Relaxed surfaces of CoNdGe (P4/nmm)

Miller indices refer to the conventional cell with roughly a = 4.1 Å, c = 6.8 Å. A slab's termination, or an adsorbate's site, needn't be the most stable one. Unless it was free, the lattice is the bulk crystal's, which may come from another functional.

A (001) slab (16 Co, 16 Ge and 16 Nd atoms), relaxed in r2SCAN+rVV10:
48
Lattice="6.0274 0 0 0 12.0229 0 0 0 26.1414" pbc="T T F"
Nd 1.507 0 7.789
Nd 4.521 3.006 7.836
Nd 1.507 6.011 7.789
Nd 4.521 9.017 7.836
Ge 4.521 0 8.516
Ge 1.507 3.006 8.541
Ge 4.521 6.011 8.516
Ge 1.507 9.017 8.541
Co 0.001 1.46 9.778
Co 3.013 1.46 9.778
Co 0.001 4.551 9.778
Co 3.013 4.551 9.778
Co 0.001 7.472 9.778
Co 3.013 7.472 9.778
Co 0.001 10.563 9.778
Co 3.013 10.563 9.778
Ge 1.507 0 11.046
Ge 4.521 3.006 11.037
Ge 1.507 6.011 11.046
Ge 4.521 9.017 11.037
Nd 4.521 0 11.819
Nd 1.507 3.006 11.804
Nd 4.521 6.011 11.819
Nd 1.507 9.017 11.804
Nd 1.507 0 14.323
Nd 4.521 3.006 14.338
Nd 1.507 6.011 14.323
Nd 4.521 9.017 14.338
Ge 4.521 0 15.095
Ge 1.507 3.006 15.104
Ge 4.521 6.011 15.095
Ge 1.507 9.017 15.104
Co 3.015 1.46 16.363
Co 6.026 1.46 16.363
Co 3.015 4.551 16.363
Co 6.026 4.551 16.363
Co 3.015 7.472 16.363
Co 6.026 7.472 16.363
Co 3.015 10.563 16.363
Co 6.026 10.563 16.363
Ge 1.507 0 17.626
Ge 4.521 3.006 17.601
Ge 1.507 6.011 17.626
Ge 4.521 9.017 17.601
Nd 1.507 3.006 18.306
Nd 1.507 9.017 18.306
Nd 4.521 0 18.352
Nd 4.521 6.011 18.352

A (102) slab (40 Co, 40 Ge and 40 Nd atoms), relaxed in r2SCAN+rVV10:
120
Lattice="13.7261 0 0 -3.139 13.3335 0 0 0 29.2081" pbc="T T F"
Ge 1.26 0.349 7.936
Ge 3.918 3.685 7.92
Ge 6.554 7.016 7.936
Ge 9.212 10.352 7.92
Nd 11.919 0.043 8.5
Nd 0.874 3.38 8.475
Nd 3.487 6.71 8.5
Nd 6.167 10.047 8.475
Co 2.865 1.782 8.927
Co 5.596 5.081 8.938
Co 8.159 8.449 8.927
Co 10.89 11.748 8.938
Co 3.167 4.282 10.137
Co 8.46 10.949 10.137
Co 0.505 0.96 10.176
Nd 5.363 2.456 10.2
Nd 8.093 5.877 10.194
Co 5.799 7.627 10.176
Nd 10.657 9.122 10.2
Nd -0.34 12.543 10.194
Ge 12.304 2.459 10.372
Ge 1.234 5.79 10.409
Ge 3.872 9.126 10.372
Ge 6.528 12.457 10.409
Nd 9.283 2.137 11.04
Nd 0.85 8.804 11.04
Nd 11.958 5.444 11.072
Nd 3.525 12.111 11.072
Ge 2.404 2.165 11.182
Ge 5.045 5.499 11.179
Ge 7.697 8.832 11.182
Ge 10.338 12.166 11.179
Co 11.555 0.384 11.384
Co 0.474 3.631 11.357
Co 3.123 7.051 11.384
Co 5.768 10.298 11.357
Co 11.548 3.012 12.632
Co 3.116 9.679 12.632
Co 0.474 6.428 12.673
Co 5.767 13.094 12.673
Ge 6.984 1.237 12.932
Ge 9.647 4.56 12.949
Ge -1.449 7.903 12.932
Ge 1.215 11.226 12.949
Nd 0.11 1.255 13.048
Nd 2.755 4.573 13.031
Nd 5.403 7.922 13.048
Nd 8.048 11.24 13.031
Nd 3.998 0.883 13.621
Nd 6.655 4.216 13.63
Nd 9.292 7.549 13.621
Nd -1.777 10.883 13.63
Ge 10.825 0.913 13.66
Ge -0.262 4.251 13.651
Ge 2.393 7.58 13.66
Ge 5.031 10.918 13.651
Co 8.912 2.392 13.931
Co 0.479 9.059 13.931
Co 11.561 5.792 13.974
Co 3.128 12.458 13.974
Co 6.289 1.747 15.234
Co 11.582 8.413 15.234
Co 8.938 5.146 15.277
Co 0.505 11.813 15.277
Ge 7.024 6.625 15.549
Ge -1.408 13.292 15.549
Ge 4.386 3.287 15.557
Nd 11.194 3.322 15.578
Nd 0.125 6.656 15.587
Nd 2.762 9.989 15.578
Ge 9.679 9.954 15.557
Nd 5.419 13.322 15.587
Nd 1.369 2.965 16.177
Nd 4.013 6.283 16.16
Nd 6.662 9.632 16.177
Nd 9.307 12.95 16.16
Ge 8.202 2.979 16.259
Ge 10.866 6.302 16.277
Ge -0.23 9.645 16.259
Ge 2.433 12.968 16.277
Co 3.65 1.111 16.535
Co 8.943 7.777 16.535
Co 6.301 4.526 16.576
Co -2.131 11.193 16.576
Co 1.001 0.488 17.824
Co 6.294 7.154 17.824
Co 3.649 3.907 17.851
Co 8.943 10.574 17.851
Ge 12.805 2.039 18.029
Ge 1.72 5.373 18.026
Ge 4.372 8.706 18.029
Ge 7.013 12.04 18.026
Nd 5.892 2.094 18.136
Nd 11.185 8.761 18.136
Nd 8.567 5.401 18.168
Nd 0.134 12.067 18.168
Ge 2.889 1.748 18.799
Ge 5.545 5.079 18.836
Ge 8.183 8.415 18.799
Ge 10.839 11.746 18.836
Nd 9.757 1.662 19.014
Nd 12.486 5.083 19.008
Co 3.618 6.578 19.032
Nd 1.324 8.328 19.014
Nd 4.054 11.749 19.008
Co 8.912 13.245 19.032
Co 0.957 3.256 19.071
Co 6.25 9.923 19.071
Co 12.253 2.457 20.27
Co 1.258 5.756 20.282
Co 3.821 9.124 20.27
Co 6.552 12.422 20.282
Nd 0.637 0.828 20.708
Nd 3.25 4.158 20.733
Nd 5.93 7.495 20.708
Nd 8.543 10.825 20.733
Ge 11.296 0.522 21.272
Ge 0.205 3.853 21.288
Ge 2.863 7.189 21.272
Ge 5.499 10.52 21.288

A (112) slab (24 Co, 24 Ge and 24 Nd atoms), relaxed in r2SCAN+rVV10 with the first 24 atoms held:
72
Lattice="8.9115 0 0 0 12.0229 0 0 0 27.1434" pbc="T T F"
Ge 4.742 0 12.2
Nd 0.297 3.006 12.21
Ge 4.742 6.011 12.2
Nd 0.297 9.017 12.21
Co 2.797 1.463 12.459
Co 2.797 4.549 12.459
Co 2.797 7.474 12.459
Co 2.797 10.56 12.459
Ge 0.851 0 12.718
Nd 5.296 3.006 12.708
Ge 0.851 6.011 12.718
Nd 5.296 9.017 12.708
Nd 7.156 0 14.416
Ge 2.697 3.006 14.413
Nd 7.156 6.011 14.416
Ge 2.697 9.017 14.413
Co 0.758 1.463 14.679
Co 0.758 4.549 14.679
Co 0.758 7.474 14.679
Co 0.758 10.56 14.679
Nd 3.272 0 14.941
Ge 7.731 3.006 14.944
Nd 3.272 6.011 14.941
Ge 7.731 9.017 14.944
Nd 4.587 3.006 7.805
Nd 4.587 9.017 7.805
Ge 8.771 0 7.873
Ge 8.771 6.011 7.873
Co 6.876 1.33 8.242
Nd 0.346 3.006 8.242
Co 6.876 4.681 8.242
Co 6.876 7.342 8.242
Nd 0.346 9.017 8.242
Co 6.876 10.692 8.242
Ge 4.898 0 8.321
Ge 4.898 6.011 8.321
Nd 2.304 0 9.912
Nd 2.304 6.011 9.912
Ge 6.771 3.006 10.011
Ge 6.771 9.017 10.011
Co 4.813 1.47 10.251
Co 4.813 4.542 10.251
Co 4.813 7.481 10.251
Co 4.813 10.553 10.251
Ge 2.863 3.006 10.448
Ge 2.863 9.017 10.448
Nd 7.35 0 10.675
Nd 7.35 6.011 10.675
Nd 5.11 3.006 16.471
Nd 5.11 9.017 16.471
Ge 0.693 0 16.689
Ge 0.693 6.011 16.689
Co 7.651 1.453 16.889
Co 7.651 4.559 16.889
Co 7.651 7.464 16.889
Co 7.651 10.57 16.889
Ge 5.678 0 17.122
Ge 5.678 6.011 17.122
Nd 1.243 3.006 17.205
Nd 1.243 9.017 17.205
Ge 7.517 3.006 18.744
Ge 7.517 9.017 18.744
Nd 3.223 0 18.94
Co 5.578 1.66 18.88
Co 5.578 4.352 18.88
Nd 3.223 6.011 18.94
Co 5.578 7.671 18.88
Co 5.578 10.363 18.88
Nd 7.895 0 19.334
Ge 3.692 3.006 19.278
Nd 7.895 6.011 19.334
Ge 3.692 9.017 19.278
